Relaxed structures: In0.75Ga0.25P/In0.625Al0.375As on InP(110)

Each layer is strained to the substrate's lattice, and an alloy is one quasirandom cell.

A superlattice of the two layers (Al12As32Ga8In44P32), relaxed in r2SCAN:
128
Lattice="8.3226 0 0 0 11.77 0 0 0 32.9634" pbc="T T T"
P 2.081 10.155 0.936
P 6.238 10.155 0.903
P 2.087 4.429 1.007
P 6.229 4.42 1.026
In 4.16 5.892 0.988
In 8.318 5.894 1.008
In 4.16 11.66 1.013
In 8.319 11.657 0.998
P 0 1.448 3.023
In 6.219 8.757 3.043
P 4.15 1.361 3.131
In 2.094 2.922 3.056
In 6.22 2.926 3.093
P 4.159 7.261 3.131
P 8.32 7.295 3.147
In 2.098 8.755 3.086
P 2.08 4.565 5.031
P 6.137 10.372 5.013
P 6.24 4.601 5.062
Ga 0.021 5.9 5.065
Ga 4.138 5.89 5.067
P 2.18 10.286 5.137
In 0.016 11.704 5.059
Ga 4.145 11.717 5.063
P 4.161 1.392 6.955
In 2.1 2.927 6.995
In 6.222 2.933 7.005
P 4.064 7.339 6.976
P 0.102 7.371 6.954
Ga 2.105 8.767 6.998
In 6.226 8.76 6.986
P -0.001 1.482 7.054
P 2.085 10.138 8.973
P 2.093 4.369 9.076
P 6.234 4.401 9.072
In 0.021 5.867 9.055
In 4.145 5.864 9.079
P 6.245 10.224 9.067
In 0.022 11.69 9.063
In 4.146 11.687 9.058
P 0.01 1.438 11.12
In 2.1 8.76 11.137
P 4.15 1.358 11.201
In 2.098 2.912 11.152
In 6.226 2.922 11.152
P 0.001 7.29 11.188
P 4.163 7.26 11.219
In 6.225 8.764 11.151
P 2.083 4.581 13.094
P 6.246 4.608 13.107
Ga 0.024 5.902 13.113
P 6.138 10.36 13.134
Ga 4.149 11.706 13.131
Ga 4.145 5.885 13.16
P 2.191 10.271 13.205
In 0.02 11.695 13.162
P 4.162 1.414 14.996
P 0.105 7.38 14.993
Ga 2.126 8.725 15.044
P 0.002 1.536 15.12
In 2.116 2.953 15.055
In 6.21 2.956 15.05
P 4.068 7.269 15.133
In 6.211 8.723 15.082
In 0.027 0.016 17.145
In 4.143 0.012 17.133
In 0.024 5.942 17.123
Al 4.139 5.938 17.136
As 2.084 10.163 17.062
As 2.195 4.467 17.185
As 6.132 4.513 17.152
As 6.248 10.253 17.206
As 0.005 1.5 19.301
In 6.204 3.032 19.324
As 4.16 7.194 19.268
In 2.118 8.813 19.313
As 4.157 1.38 19.402
In 2.119 3.026 19.367
As 0.001 7.304 19.374
In 6.204 8.81 19.373
As 6.241 4.646 21.404
As 2.081 4.656 21.423
Al 4.162 5.977 21.413
Al 8.321 5.983 21.421
Al 4.159 11.743 21.425
In 8.321 11.74 21.422
As 2.189 10.284 21.493
As 6.13 10.29 21.533
As 4.159 1.427 23.386
As 8.321 7.489 23.383
As 0 1.545 23.491
In 2.118 3.036 23.469
In 6.202 3.035 23.461
As 4.161 7.378 23.485
Al 2.112 8.805 23.466
Al 6.209 8.804 23.487
Al 4.16 5.962 25.549
As 2.08 10.174 25.507
As 6.241 10.177 25.518
As 2.191 4.528 25.6
As 6.13 4.527 25.595
In 8.322 5.97 25.56
In 0 11.749 25.563
In 4.16 11.75 25.576
As 8.321 1.509 27.686
As 4.16 7.196 27.677
In 2.117 8.808 27.748
In 6.203 8.807 27.749
As 4.16 1.381 27.819
In 2.119 3.033 27.755
In 6.201 3.034 27.756
As 8.321 7.309 27.818
As 2.081 4.639 29.842
As 6.239 4.638 29.847
Al 4.159 5.978 29.81
In -0.001 11.748 29.799
Al 4.159 11.751 29.844
Al 8.322 5.981 29.859
As 2.183 10.297 29.913
As 6.136 10.301 29.905
As 4.159 1.41 31.825
As 4.16 7.457 31.805
As 8.321 7.483 31.828
As 8.321 1.489 31.903
In 2.099 3.009 31.888
In 6.22 3.009 31.898
Al 2.094 8.847 31.91
Al 6.224 8.845 31.891
